Relaxed point defects in HgTe (P3221)

Each is one defect in a periodic cell, named by the atoms that it adds and removes. Nearby atoms may have rearranged, and its site needn't be the most stable one. Unless it was free, the lattice is the bulk crystal's, which may come from another functional.

One interstitial Cd atom (CdHg27Te27, charge +2), loosely relaxed in r2SCAN+rVV10:
55
Lattice="6.8368 -3.9472 -10.2835 0 7.8945 -10.2835 6.8368 3.9472 10.2835" pbc="T T T"
Te 5.714 2.058 -15.446
Hg 8.154 3.961 -13.645
Te 8.033 1.785 -12.033
Te 10.396 5.717 -12.041
Te 5.719 5.777 -11.983
Hg 8.208 6.262 -10.466
Hg 8.138 -1.444 -10.332
Hg 5.984 2.414 -10.304
Hg 10.415 2.559 -10.326
Hg 12.758 6.419 -10.271
Hg 3.561 6.121 -10.245
Te 6.603 -0.011 -8.561
Te 8.855 3.955 -8.57
Te 2.117 7.931 -8.604
Te 11.19 7.88 -8.554
Te 4.474 3.915 -8.542
Te 6.907 7.793 -8.526
Hg 6.006 -2.617 -6.852
Hg 8.362 1.268 -6.924
Hg 10.591 5.269 -6.929
Hg 1.481 5.181 -6.771
Hg 5.894 5.559 -6.791
Hg 3.615 1.617 -6.703
Hg 3.529 9.066 -6.478
Te 10.311 2.048 -5.178
Te 3.47 6.085 -5.156
Te 3.493 -1.825 -5.129
Te 7.953 -1.835 -5.094
Te 1.207 2.115 -5.125
Te 5.825 2.116 -5.103
Te 8.09 5.988 -5.12
Hg 6.45 7.916 -3.614
Hg 8.435 3.84 -3.459
Hg 10.585 7.824 -3.517
Hg 1.738 -0.023 -3.447
Hg 10.678 -0.042 -3.433
Hg 12.818 3.938 -3.407
Hg 4.339 4.051 -3.409
Hg 5.835 0.079 -3.295
Te 12.624 1.766 -1.782
Te 3.422 1.941 -1.752
Te 10.321 5.799 -1.692
Te 5.72 5.986 -1.703
Te 8.018 9.768 -1.678
Te 8.018 1.852 -1.618
Hg 10.553 2.321 -0.064
Hg 6.682 3.685 -0.06
Hg 8.484 6.774 0.041
Cd 4.692 1.181 0.681
Te 4.468 4.016 1.605
Te 9.136 3.968 1.673
Te 6.679 7.888 1.721
Hg 8.218 1.769 3.378
Hg 5.99 5.314 3.504
Te 5.768 2.155 5.057

One interstitial Cd atom (CdHg27Te27), loosely relaxed in r2SCAN+rVV10:
55
Lattice="6.8368 -3.9472 -10.2835 0 7.8945 -10.2835 6.8368 3.9472 10.2835" pbc="T T T"
Te 5.77 2.058 -15.452
Hg 8.28 3.97 -13.573
Te 8.044 1.765 -11.999
Te 10.407 5.717 -12.019
Te 5.682 5.824 -12.028
Hg 8.157 6.207 -10.488
Hg 8.126 -1.448 -10.361
Hg 5.96 2.422 -10.304
Hg 10.406 2.404 -10.257
Hg 3.513 6.122 -10.291
Hg 12.793 6.405 -10.201
Te 6.599 -0.035 -8.559
Te 4.436 3.942 -8.561
Te 8.869 3.953 -8.57
Te 2.064 7.908 -8.621
Te 6.92 7.766 -8.509
Te 11.186 7.878 -8.547
Hg 8.378 1.227 -6.925
Hg 10.619 5.273 -6.929
Hg 5.943 -2.555 -6.788
Hg 1.531 5.296 -6.765
Hg 5.944 5.452 -6.774
Hg 3.45 1.81 -6.669
Hg 3.534 8.988 -6.472
Te 5.853 2.143 -5.239
Te 10.273 2.065 -5.15
Te 3.479 -1.86 -5.13
Te 7.969 -1.843 -5.053
Te 8.095 5.979 -5.084
Te 3.543 6.166 -5.106
Te 1.121 2.098 -5.032
Hg 6.256 7.908 -3.678
Hg 10.701 -0.081 -3.479
Hg 10.719 7.786 -3.507
Hg 6.156 0.117 -3.383
Hg 8.345 3.795 -3.445
Hg 12.831 3.912 -3.42
Hg 4.463 3.998 -3.426
Hg 1.917 -0.019 -3.343
Te 12.587 1.748 -1.75
Te 3.439 1.921 -1.73
Te 10.408 5.712 -1.718
Te 5.757 5.982 -1.658
Te 7.951 9.67 -1.691
Te 7.945 1.8 -1.608
Hg 8.359 6.907 -0.322
Hg 10.5 2.342 -0.049
Hg 6.651 3.713 0.066
Cd 4.684 1.153 0.719
Te 4.321 3.955 1.703
Te 9.091 4.033 1.655
Te 6.766 7.863 1.752
Hg 8.237 1.826 3.306
Hg 5.915 5.55 3.398
Te 5.78 2.211 4.991
